Relaxed structures: K2HfPoO6

In K2HfPoO6, one Hf atom in 4 was replaced by Zr, Nb or Ta. All runs used one cell of 40 atoms, in which the atoms and the lattice relaxed.

K2HfPoO6 (Fm-3m), relaxed in PBEsol (our DFT code):
{"group": "Fm-3m", "cell": {"a": 8.208}, "sites": [["Hf", "4a", 0, 0, 0], ["K", "8c", 0.25, 0.25, 0.25], ["O", "24e", 0, 0, 0.2513], ["Po", "4b", 0, 0, 0.5]]}

K2HfPoO6 (Fm-3m), relaxed in r2SCAN+SOC (our DFT code):
{"group": "Fm-3m", "cell": {"a": 8.209}, "sites": [["Hf", "4a", 0, 0, 0], ["K", "8c", 0.25, 0.25, 0.25], ["O", "24e", 0, 0, 0.252], ["Po", "4b", 0, 0, 0.5]]}

K2HfPoO6 (Fm-3m), relaxed in r2SCAN-L (VASP):
{"group": "Fm-3m", "cell": {"a": 8.216}, "sites": [["Hf", "4a", 0, 0, 0], ["K", "8c", 0.25, 0.25, 0.25], ["O", "24e", 0, 0, 0.2514], ["Po", "4b", 0, 0, 0.5]]}

K2HfPoO6 (Fm-3m), relaxed in HSE06 (our DFT code):
{"group": "Fm-3m", "cell": {"a": 8.194}, "sites": [["Hf", "4a", 0, 0, 0], ["K", "8c", 0.25, 0.25, 0.25], ["O", "24e", 0, 0, 0.2533], ["Po", "4b", 0, 0, 0.5]]}

Zr substituting for Hf in K2HfPoO6 (Fm-3m), 1 in 4, relaxed in r2SCAN (our DFT code):
{"group": "Pm-3m", "cell": {"a": 8.216}, "sites": [["Hf", "3c", 0, 0.5, 0.5], ["K", "8g", 0.2502, 0.2502, 0.2502], ["O", "6e", 0, 0, 0.2531], ["O", "6f", 0.2522, 0.5, 0.5], ["O", "12h", 0, 0.2479, 0.5], ["Po", "1b", 0.5, 0.5, 0.5], ["Po", "3d", 0, 0, 0.5], ["Zr", "1a", 0, 0, 0]]}

Zr substituting for Hf in K2HfPoO6 (Fm-3m), 1 in 4, relaxed in PBEsol (our DFT code):
{"group": "Pm-3m", "cell": {"a": 8.214}, "sites": [["Hf", "3c", 0, 0.5, 0.5], ["K", "8g", 0.2501, 0.2501, 0.2501], ["O", "6e", 0, 0, 0.252], ["O", "6f", 0.2513, 0.5, 0.5], ["O", "12h", 0, 0.2487, 0.5], ["Po", "1b", 0.5, 0.5, 0.5], ["Po", "3d", 0, 0, 0.5], ["Zr", "1a", 0, 0, 0]]}

Zr substituting for Hf in K2HfPoO6 (Fm-3m), 1 in 4, relaxed in r2SCAN+SOC (our DFT code):
{"group": "Pm-3m", "cell": {"a": 8.218}, "sites": [["Hf", "3c", 0, 0.5, 0.5], ["K", "8g", 0.2503, 0.2503, 0.2503], ["O", "6e", 0, 0, 0.2529], ["O", "6f", 0.252, 0.5, 0.5], ["O", "12h", 0, 0.2481, 0.5], ["Po", "1b", 0.5, 0.5, 0.5], ["Po", "3d", 0, 0, 0.5], ["Zr", "1a", 0, 0, 0]]}

Zr substituting for Hf in K2HfPoO6 (Fm-3m), 1 in 4, relaxed in r2SCAN-L (VASP):
{"group": "Pm-3m", "cell": {"a": 8.227}, "sites": [["Hf", "3c", 0, 0.5, 0.5], ["K", "8g", 0.2503, 0.2503, 0.2503], ["O", "6e", 0, 0, 0.2527], ["O", "6f", 0.2514, 0.5, 0.5], ["O", "12h", 0, 0.2487, 0.5], ["Po", "1b", 0.5, 0.5, 0.5], ["Po", "3d", 0, 0, 0.5], ["Zr", "1a", 0, 0, 0]]}

Zr substituting for Hf in K2HfPoO6 (Fm-3m), 1 in 4, relaxed in HSE06 (our DFT code):
{"group": "Pm-3m", "cell": {"a": 8.199}, "sites": [["Hf", "3c", 0, 0.5, 0.5], ["K", "8g", 0.2502, 0.2502, 0.2502], ["O", "6e", 0, 0, 0.2538], ["O", "6f", 0.2534, 0.5, 0.5], ["O", "12h", 0, 0.2467, 0.5], ["Po", "1b", 0.5, 0.5, 0.5], ["Po", "3d", 0, 0, 0.5], ["Zr", "1a", 0, 0, 0]]}

Nb substituting for Hf in K2HfPoO6 (Fm-3m), 1 in 4, relaxed in r2SCAN (our DFT code):
{"group": "Pm-3m", "cell": {"a": 8.22}, "sites": [["Hf", "3c", 0, 0.5, 0.5], ["K", "8g", 0.2502, 0.2502, 0.2502], ["Nb", "1a", 0, 0, 0], ["O", "6e", 0, 0, 0.2423], ["O", "6f", 0.2524, 0.5, 0.5], ["O", "12h", 0, 0.2494, 0.5], ["Po", "1b", 0.5, 0.5, 0.5], ["Po", "3d", 0, 0, 0.5]]}

Nb substituting for Hf in K2HfPoO6 (Fm-3m), 1 in 4, relaxed in PBEsol (our DFT code):
{"group": "Pm-3m", "cell": {"a": 8.218}, "sites": [["Hf", "3c", 0, 0.5, 0.5], ["K", "8g", 0.2503, 0.2503, 0.2503], ["Nb", "1a", 0, 0, 0], ["O", "6e", 0, 0, 0.2417], ["O", "6f", 0.2507, 0.5, 0.5], ["O", "12h", 0, 0.2499, 0.5], ["Po", "1b", 0.5, 0.5, 0.5], ["Po", "3d", 0, 0, 0.5]]}

Nb substituting for Hf in K2HfPoO6 (Fm-3m), 1 in 4, relaxed in r2SCAN+SOC (our DFT code):
{"group": "Pm-3m", "cell": {"a": 8.223}, "sites": [["Hf", "3c", 0, 0.5, 0.5], ["K", "8g", 0.2502, 0.2502, 0.2502], ["Nb", "1a", 0, 0, 0], ["O", "6e", 0, 0, 0.2421], ["O", "6f", 0.2522, 0.5, 0.5], ["O", "12h", 0, 0.2497, 0.5], ["Po", "1b", 0.5, 0.5, 0.5], ["Po", "3d", 0, 0, 0.5]]}

Nb substituting for Hf in K2HfPoO6 (Fm-3m), 1 in 4, relaxed in r2SCAN-L (VASP):
{"group": "Pm-3m", "cell": {"a": 8.233}, "sites": [["Hf", "3c", 0, 0.5, 0.5], ["K", "8g", 0.2503, 0.2503, 0.2503], ["Nb", "1a", 0, 0, 0], ["O", "6e", 0, 0, 0.2421], ["O", "6f", 0.2516, 0.5, 0.5], ["O", "12h", 0, 0.2501, 0.5], ["Po", "1b", 0.5, 0.5, 0.5], ["Po", "3d", 0, 0, 0.5]]}

Ta substituting for Hf in K2HfPoO6 (Fm-3m), 1 in 4, relaxed in r2SCAN (our DFT code):
{"group": "Pm-3m", "cell": {"a": 8.219}, "sites": [["Hf", "3c", 0, 0.5, 0.5], ["K", "8g", 0.2503, 0.2503, 0.2503], ["O", "6e", 0, 0, 0.2421], ["O", "6f", 0.2524, 0.5, 0.5], ["O", "12h", 0, 0.2494, 0.5], ["Po", "1b", 0.5, 0.5, 0.5], ["Po", "3d", 0, 0, 0.5], ["Ta", "1a", 0, 0, 0]]}

Ta substituting for Hf in K2HfPoO6 (Fm-3m), 1 in 4, relaxed in PBEsol (our DFT code):
{"group": "Pm-3m", "cell": {"a": 8.218}, "sites": [["Hf", "3c", 0, 0.5, 0.5], ["K", "8g", 0.2504, 0.2504, 0.2504], ["O", "6e", 0, 0, 0.2417], ["O", "6f", 0.2505, 0.5, 0.5], ["O", "12h", 0, 0.2498, 0.5], ["Po", "1b", 0.5, 0.5, 0.5], ["Po", "3d", 0, 0, 0.5], ["Ta", "1a", 0, 0, 0]]}

Ta substituting for Hf in K2HfPoO6 (Fm-3m), 1 in 4, relaxed in r2SCAN+SOC (our DFT code):
{"group": "Pm-3m", "cell": {"a": 8.221}, "sites": [["Hf", "3c", 0, 0.5, 0.5], ["K", "8g", 0.2503, 0.2503, 0.2503], ["O", "6e", 0, 0, 0.2418], ["O", "6f", 0.2522, 0.5, 0.5], ["O", "12h", 0, 0.2497, 0.5], ["Po", "1b", 0.5, 0.5, 0.5], ["Po", "3d", 0, 0, 0.5], ["Ta", "1a", 0, 0, 0]]}

Ta substituting for Hf in K2HfPoO6 (Fm-3m), 1 in 4, relaxed in r2SCAN-L (VASP):
{"group": "Pm-3m", "cell": {"a": 8.232}, "sites": [["Hf", "3c", 0, 0.5, 0.5], ["K", "8g", 0.2504, 0.2504, 0.2504], ["O", "6e", 0, 0, 0.2422], ["O", "6f", 0.2516, 0.5, 0.5], ["O", "12h", 0, 0.2502, 0.5], ["Po", "1b", 0.5, 0.5, 0.5], ["Po", "3d", 0, 0, 0.5], ["Ta", "1a", 0, 0, 0]]}
